Relaxed structures from a DFT study of Zn(C2H5)F adsorbed on Ir(111)

They can include metastable forms and reference structures, such as a clean host or a free molecule. Learned potentials proposed many of the starting structures, and made any amorphous part.

A slab (C2FH5Ir96Zn), relaxed in rev-vdW-DF2 with the first 64 atoms held:
105
Lattice="10.9144 0 0 -5.4572 9.4522 0 0 0 30" pbc="T T F"
Ir 1.364 0.788 6
Ir 4.093 0.788 6
Ir 6.822 0.788 6
Ir 9.55 0.788 6
Ir 0 3.151 6
Ir 2.729 3.151 6
Ir 5.457 3.151 6
Ir 8.186 3.151 6
Ir -1.364 5.514 6
Ir 1.364 5.514 6
Ir 4.093 5.514 6
Ir 6.822 5.514 6
Ir -2.729 7.877 6
Ir 0 7.877 6
Ir 2.729 7.877 6
Ir 5.457 7.877 6
Ir 0 0 8.228
Ir 2.729 0 8.228
Ir 5.457 0 8.228
Ir 8.186 0 8.228
Ir -1.364 2.363 8.228
Ir 1.364 2.363 8.228
Ir 4.093 2.363 8.228
Ir 6.822 2.363 8.228
Ir -2.729 4.726 8.228
Ir 0 4.726 8.228
Ir 2.729 4.726 8.228
Ir 5.457 4.726 8.228
Ir -4.093 7.089 8.228
Ir -1.364 7.089 8.228
Ir 1.364 7.089 8.228
Ir 4.093 7.089 8.228
Ir 0 1.575 10.456
Ir 2.729 1.575 10.456
Ir 5.457 1.575 10.456
Ir 8.186 1.575 10.456
Ir -1.364 3.938 10.456
Ir 1.364 3.938 10.456
Ir 4.093 3.938 10.456
Ir 6.822 3.938 10.456
Ir -2.729 6.301 10.456
Ir 0 6.301 10.456
Ir 2.729 6.301 10.456
Ir 5.457 6.301 10.456
Ir -4.093 8.665 10.456
Ir -1.364 8.665 10.456
Ir 1.364 8.665 10.456
Ir 4.093 8.665 10.456
Ir 1.364 0.788 12.684
Ir 4.093 0.788 12.684
Ir 6.822 0.788 12.684
Ir 9.55 0.788 12.684
Ir 0 3.151 12.684
Ir 2.729 3.151 12.684
Ir 5.457 3.151 12.684
Ir 8.186 3.151 12.684
Ir -1.364 5.514 12.684
Ir 1.364 5.514 12.684
Ir 4.093 5.514 12.684
Ir 6.822 5.514 12.684
Ir -2.729 7.877 12.684
Ir 0 7.877 12.684
Ir 2.729 7.877 12.684
Ir 5.457 7.877 12.684
Ir -1.361 2.363 14.898
Ir 1.369 2.362 14.903
Ir 4.096 2.359 14.899
Ir 6.826 2.36 14.897
Ir -2.721 4.737 14.927
Ir 0.001 4.728 14.9
Ir 2.731 4.722 14.898
Ir 5.463 4.724 14.898
Ir -4.076 7.081 14.928
Ir -1.363 7.085 14.931
Ir 1.367 7.089 14.892
Ir 4.096 7.087 14.899
Ir -5.452 9.448 14.9
Ir -2.724 9.446 14.898
Ir 0.006 9.444 14.893
Ir 2.73 9.448 14.899
Ir 0.01 1.568 17.083
Ir 2.741 1.57 17.083
Ir 5.468 1.569 17.084
Ir 8.197 1.568 17.08
Ir -1.341 3.909 17.078
Ir 1.377 3.93 17.084
Ir 4.104 3.929 17.081
Ir 6.82 3.913 17.076
Ir -2.74 6.282 17.14
Ir 0.046 6.277 17.101
Ir 2.741 6.293 17.082
Ir 5.445 6.29 17.078
Ir -4.094 8.679 17.079
Ir -1.355 8.693 17.098
Ir 1.384 8.661 17.08
Ir 4.104 8.658 17.081
F -2.704 6.295 19.241
Zn -0.957 7.324 19.363
H 1.801 8.614 19.974
H 6.076 0.426 20.371
C 1.065 8.939 20.732
C 0.017 7.873 20.998
H 0.455 6.938 21.381
H 1.636 9.175 21.647
H -0.763 8.208 21.699

A slab (C2FH5Ir96Zn), relaxed in rev-vdW-DF2 with the first 64 atoms held:
105
Lattice="10.9144 0 0 -5.4572 9.4522 0 0 0 30" pbc="T T F"
Ir 1.364 0.788 6
Ir 4.093 0.788 6
Ir 6.822 0.788 6
Ir 9.55 0.788 6
Ir 0 3.151 6
Ir 2.729 3.151 6
Ir 5.457 3.151 6
Ir 8.186 3.151 6
Ir -1.364 5.514 6
Ir 1.364 5.514 6
Ir 4.093 5.514 6
Ir 6.822 5.514 6
Ir -2.729 7.877 6
Ir 0 7.877 6
Ir 2.729 7.877 6
Ir 5.457 7.877 6
Ir 0 0 8.228
Ir 2.729 0 8.228
Ir 5.457 0 8.228
Ir 8.186 0 8.228
Ir -1.364 2.363 8.228
Ir 1.364 2.363 8.228
Ir 4.093 2.363 8.228
Ir 6.822 2.363 8.228
Ir -2.729 4.726 8.228
Ir 0 4.726 8.228
Ir 2.729 4.726 8.228
Ir 5.457 4.726 8.228
Ir -4.093 7.089 8.228
Ir -1.364 7.089 8.228
Ir 1.364 7.089 8.228
Ir 4.093 7.089 8.228
Ir 0 1.575 10.456
Ir 2.729 1.575 10.456
Ir 5.457 1.575 10.456
Ir 8.186 1.575 10.456
Ir -1.364 3.938 10.456
Ir 1.364 3.938 10.456
Ir 4.093 3.938 10.456
Ir 6.822 3.938 10.456
Ir -2.729 6.301 10.456
Ir 0 6.301 10.456
Ir 2.729 6.301 10.456
Ir 5.457 6.301 10.456
Ir -4.093 8.665 10.456
Ir -1.364 8.665 10.456
Ir 1.364 8.665 10.456
Ir 4.093 8.665 10.456
Ir 1.364 0.788 12.684
Ir 4.093 0.788 12.684
Ir 6.822 0.788 12.684
Ir 9.55 0.788 12.684
Ir 0 3.151 12.684
Ir 2.729 3.151 12.684
Ir 5.457 3.151 12.684
Ir 8.186 3.151 12.684
Ir -1.364 5.514 12.684
Ir 1.364 5.514 12.684
Ir 4.093 5.514 12.684
Ir 6.822 5.514 12.684
Ir -2.729 7.877 12.684
Ir 0 7.877 12.684
Ir 2.729 7.877 12.684
Ir 5.457 7.877 12.684
Ir 6.824 2.347 14.907
Ir 1.37 2.355 14.906
Ir 4.101 2.352 14.902
Ir 9.549 2.357 14.894
Ir -2.724 4.722 14.901
Ir 0 4.726 14.904
Ir 2.731 4.723 14.9
Ir 5.464 4.718 14.9
Ir -4.083 7.088 14.896
Ir -1.358 7.103 14.919
Ir 1.363 7.095 14.899
Ir 4.095 7.089 14.901
Ir -5.453 9.45 14.905
Ir -2.71 9.442 14.916
Ir -0.004 9.441 14.923
Ir 2.724 9.451 14.906
Ir 0.013 1.57 17.079
Ir 2.735 1.581 17.079
Ir 5.441 1.586 17.097
Ir 8.224 1.581 17.099
Ir -1.351 3.932 17.078
Ir 1.373 3.931 17.083
Ir 4.101 3.937 17.079
Ir 6.829 3.936 17.09
Ir -2.732 6.277 17.072
Ir 0.021 6.281 17.077
Ir 2.741 6.29 17.081
Ir 5.466 6.289 17.079
Ir 1.383 8.629 17.096
Ir 4.109 8.649 17.087
Ir -4.099 8.651 17.076
Ir -1.374 8.643 17.233
Zn 6.954 0.903 19.178
C -1.529 8.468 19.362
H -1.648 7.393 19.571
H -3.648 8.933 19.652
H 2.893 0.894 19.791
H -0.554 8.775 19.768
C -2.649 9.265 19.997
F 6.639 0.702 20.912
H -2.623 9.134 21.095

A slab (C2FH5Ir96Zn), relaxed in rev-vdW-DF2 with the first 64 atoms held:
105
Lattice="10.9144 0 0 -5.4572 9.4522 0 0 0 30" pbc="T T F"
Ir 1.364 0.788 6
Ir 4.093 0.788 6
Ir 6.822 0.788 6
Ir 9.55 0.788 6
Ir 0 3.151 6
Ir 2.729 3.151 6
Ir 5.457 3.151 6
Ir 8.186 3.151 6
Ir -1.364 5.514 6
Ir 1.364 5.514 6
Ir 4.093 5.514 6
Ir 6.822 5.514 6
Ir -2.729 7.877 6
Ir 0 7.877 6
Ir 2.729 7.877 6
Ir 5.457 7.877 6
Ir 0 0 8.228
Ir 2.729 0 8.228
Ir 5.457 0 8.228
Ir 8.186 0 8.228
Ir -1.364 2.363 8.228
Ir 1.364 2.363 8.228
Ir 4.093 2.363 8.228
Ir 6.822 2.363 8.228
Ir -2.729 4.726 8.228
Ir 0 4.726 8.228
Ir 2.729 4.726 8.228
Ir 5.457 4.726 8.228
Ir -4.093 7.089 8.228
Ir -1.364 7.089 8.228
Ir 1.364 7.089 8.228
Ir 4.093 7.089 8.228
Ir 0 1.575 10.456
Ir 2.729 1.575 10.456
Ir 5.457 1.575 10.456
Ir 8.186 1.575 10.456
Ir -1.364 3.938 10.456
Ir 1.364 3.938 10.456
Ir 4.093 3.938 10.456
Ir 6.822 3.938 10.456
Ir -2.729 6.301 10.456
Ir 0 6.301 10.456
Ir 2.729 6.301 10.456
Ir 5.457 6.301 10.456
Ir -4.093 8.665 10.456
Ir -1.364 8.665 10.456
Ir 1.364 8.665 10.456
Ir 4.093 8.665 10.456
Ir 1.364 0.788 12.684
Ir 4.093 0.788 12.684
Ir 6.822 0.788 12.684
Ir 9.55 0.788 12.684
Ir 0 3.151 12.684
Ir 2.729 3.151 12.684
Ir 5.457 3.151 12.684
Ir 8.186 3.151 12.684
Ir -1.364 5.514 12.684
Ir 1.364 5.514 12.684
Ir 4.093 5.514 12.684
Ir 6.822 5.514 12.684
Ir -2.729 7.877 12.684
Ir 0 7.877 12.684
Ir 2.729 7.877 12.684
Ir 5.457 7.877 12.684
Ir 5.462 0.001 14.899
Ir -1.36 2.363 14.898
Ir 1.369 2.363 14.899
Ir 4.103 2.362 14.893
Ir 6.823 2.361 14.892
Ir 0.003 4.722 14.903
Ir 2.737 4.725 14.899
Ir 5.462 4.727 14.931
Ir 8.185 4.724 14.899
Ir -1.363 7.087 14.898
Ir 1.37 7.086 14.899
Ir 4.108 7.078 14.928
Ir 6.816 7.077 14.927
Ir -5.453 9.449 14.898
Ir -2.724 9.45 14.897
Ir 2.732 9.45 14.899
Ir 0.013 1.57 17.081
Ir 2.739 1.569 17.084
Ir 5.468 1.56 17.08
Ir 8.198 1.569 17.082
Ir -1.35 3.931 17.085
Ir 1.375 3.93 17.083
Ir 4.074 3.916 17.099
Ir 6.866 3.912 17.099
Ir -2.692 6.296 17.078
Ir 0.011 6.296 17.083
Ir 2.716 6.295 17.08
Ir 5.467 6.321 17.14
Ir -4.072 8.678 17.076
Ir -1.353 8.658 17.08
Ir 1.375 8.659 17.081
Ir 4.096 8.681 17.078
F 5.468 6.279 19.24
Zn 5.488 4.251 19.363
H 5.245 1.217 19.995
H 6.936 1.618 20.36
C 5.905 1.7 20.738
C 5.504 3.14 21.003
H 4.481 3.226 21.4
H 5.843 1.092 21.658
H 6.192 3.653 21.692

A slab (C2FH5Ir96Zn), relaxed in rev-vdW-DF2 with the first 64 atoms held:
105
Lattice="10.9144 0 0 -5.4572 9.4522 0 0 0 30" pbc="T T F"
Ir 1.364 0.788 6
Ir 4.093 0.788 6
Ir 6.822 0.788 6
Ir 9.55 0.788 6
Ir 0 3.151 6
Ir 2.729 3.151 6
Ir 5.457 3.151 6
Ir 8.186 3.151 6
Ir -1.364 5.514 6
Ir 1.364 5.514 6
Ir 4.093 5.514 6
Ir 6.822 5.514 6
Ir -2.729 7.877 6
Ir 0 7.877 6
Ir 2.729 7.877 6
Ir 5.457 7.877 6
Ir 0 0 8.228
Ir 2.729 0 8.228
Ir 5.457 0 8.228
Ir 8.186 0 8.228
Ir -1.364 2.363 8.228
Ir 1.364 2.363 8.228
Ir 4.093 2.363 8.228
Ir 6.822 2.363 8.228
Ir -2.729 4.726 8.228
Ir 0 4.726 8.228
Ir 2.729 4.726 8.228
Ir 5.457 4.726 8.228
Ir -4.093 7.089 8.228
Ir -1.364 7.089 8.228
Ir 1.364 7.089 8.228
Ir 4.093 7.089 8.228
Ir 0 1.575 10.456
Ir 2.729 1.575 10.456
Ir 5.457 1.575 10.456
Ir 8.186 1.575 10.456
Ir -1.364 3.938 10.456
Ir 1.364 3.938 10.456
Ir 4.093 3.938 10.456
Ir 6.822 3.938 10.456
Ir -2.729 6.301 10.456
Ir 0 6.301 10.456
Ir 2.729 6.301 10.456
Ir 5.457 6.301 10.456
Ir -4.093 8.665 10.456
Ir -1.364 8.665 10.456
Ir 1.364 8.665 10.456
Ir 4.093 8.665 10.456
Ir 1.364 0.788 12.684
Ir 4.093 0.788 12.684
Ir 6.822 0.788 12.684
Ir 9.55 0.788 12.684
Ir 0 3.151 12.684
Ir 2.729 3.151 12.684
Ir 5.457 3.151 12.684
Ir 8.186 3.151 12.684
Ir -1.364 5.514 12.684
Ir 1.364 5.514 12.684
Ir 4.093 5.514 12.684
Ir 6.822 5.514 12.684
Ir -2.729 7.877 12.684
Ir 0 7.877 12.684
Ir 2.729 7.877 12.684
Ir 5.457 7.877 12.684
Ir 5.474 0.001 14.91
Ir 1.369 2.354 14.902
Ir 4.101 2.358 14.897
Ir 6.828 2.35 14.909
Ir 9.552 2.35 14.899
Ir -2.725 4.719 14.901
Ir 0.007 4.722 14.898
Ir 2.739 4.728 14.904
Ir 5.463 4.724 14.904
Ir -4.093 7.089 14.896
Ir -1.356 7.091 14.901
Ir 1.376 7.094 14.899
Ir 4.099 7.103 14.916
Ir -2.722 9.449 14.901
Ir 2.743 9.444 14.921
Ir 5.449 9.441 14.919
Ir 0.017 1.582 17.076
Ir 2.737 1.569 17.078
Ir 5.441 1.586 17.102
Ir 8.224 1.586 17.097
Ir -1.347 3.935 17.08
Ir 1.378 3.931 17.087
Ir 4.102 3.934 17.077
Ir 6.841 3.937 17.086
Ir -2.712 6.294 17.081
Ir 0.011 6.288 17.078
Ir 2.731 6.286 17.077
Ir 5.485 6.28 17.077
Ir -1.352 8.649 17.087
Ir 1.377 8.626 17.1
Ir -4.055 8.655 17.072
Ir 4.129 8.644 17.237
Zn 6.67 0.846 19.178
C 4.374 8.581 19.362
H 5.113 6.534 19.605
H 5.344 9.061 19.574
H 3.345 6.702 19.804
H 3.59 9.231 19.776
C 4.312 7.203 19.984
F 7.025 0.655 20.907
H 4.451 7.279 21.079

A slab (C2FH5Ir96Zn), relaxed in rev-vdW-DF2 with the first 64 atoms held:
105
Lattice="10.9144 0 0 -5.4572 9.4522 0 0 0 30" pbc="T T F"
Ir 1.364 0.788 6
Ir 4.093 0.788 6
Ir 6.822 0.788 6
Ir 9.55 0.788 6
Ir 0 3.151 6
Ir 2.729 3.151 6
Ir 5.457 3.151 6
Ir 8.186 3.151 6
Ir -1.364 5.514 6
Ir 1.364 5.514 6
Ir 4.093 5.514 6
Ir 6.822 5.514 6
Ir -2.729 7.877 6
Ir 0 7.877 6
Ir 2.729 7.877 6
Ir 5.457 7.877 6
Ir 0 0 8.228
Ir 2.729 0 8.228
Ir 5.457 0 8.228
Ir 8.186 0 8.228
Ir -1.364 2.363 8.228
Ir 1.364 2.363 8.228
Ir 4.093 2.363 8.228
Ir 6.822 2.363 8.228
Ir -2.729 4.726 8.228
Ir 0 4.726 8.228
Ir 2.729 4.726 8.228
Ir 5.457 4.726 8.228
Ir -4.093 7.089 8.228
Ir -1.364 7.089 8.228
Ir 1.364 7.089 8.228
Ir 4.093 7.089 8.228
Ir 0 1.575 10.456
Ir 2.729 1.575 10.456
Ir 5.457 1.575 10.456
Ir 8.186 1.575 10.456
Ir -1.364 3.938 10.456
Ir 1.364 3.938 10.456
Ir 4.093 3.938 10.456
Ir 6.822 3.938 10.456
Ir -2.729 6.301 10.456
Ir 0 6.301 10.456
Ir 2.729 6.301 10.456
Ir 5.457 6.301 10.456
Ir -4.093 8.665 10.456
Ir -1.364 8.665 10.456
Ir 1.364 8.665 10.456
Ir 4.093 8.665 10.456
Ir 1.364 0.788 12.684
Ir 4.093 0.788 12.684
Ir 6.822 0.788 12.684
Ir 9.55 0.788 12.684
Ir 0 3.151 12.684
Ir 2.729 3.151 12.684
Ir 5.457 3.151 12.684
Ir 8.186 3.151 12.684
Ir -1.364 5.514 12.684
Ir 1.364 5.514 12.684
Ir 4.093 5.514 12.684
Ir 6.822 5.514 12.684
Ir -2.729 7.877 12.684
Ir 0 7.877 12.684
Ir 2.729 7.877 12.684
Ir 5.457 7.877 12.684
Ir 0.005 -0.001 14.903
Ir 8.189 0 14.898
Ir -1.363 2.365 14.899
Ir 1.367 2.359 14.898
Ir 4.098 2.361 14.898
Ir 6.829 2.374 14.927
Ir -2.727 4.722 14.931
Ir 0.002 4.726 14.892
Ir 2.732 4.724 14.899
Ir 5.474 4.718 14.928
Ir -4.088 7.082 14.899
Ir -1.358 7.081 14.893
Ir 1.366 7.085 14.899
Ir 4.098 7.086 14.899
Ir -2.726 9.448 14.899
Ir 0.004 9.449 14.897
Ir 8.209 1.546 17.078
Ir 0.013 1.567 17.085
Ir 2.74 1.567 17.081
Ir 5.455 1.551 17.076
Ir -1.319 3.914 17.1
Ir 1.376 3.93 17.083
Ir 4.08 3.927 17.078
Ir 6.81 3.92 17.14
Ir -2.719 6.329 17.099
Ir 0.019 6.3 17.08
Ir 2.739 6.295 17.081
Ir 5.457 6.316 17.08
Ir -4.08 8.659 17.083
Ir -1.353 8.659 17.084
Ir 1.375 8.658 17.08
Ir 4.103 8.657 17.083
F 6.846 3.936 19.241
Zn -2.305 4.937 19.363
H 0.179 6.694 19.983
H 0.703 5.039 20.356
C 0.105 5.884 20.73
C -1.336 5.491 21
H -1.933 6.326 21.399
H 0.597 6.254 21.647
H -1.423 4.637 21.689
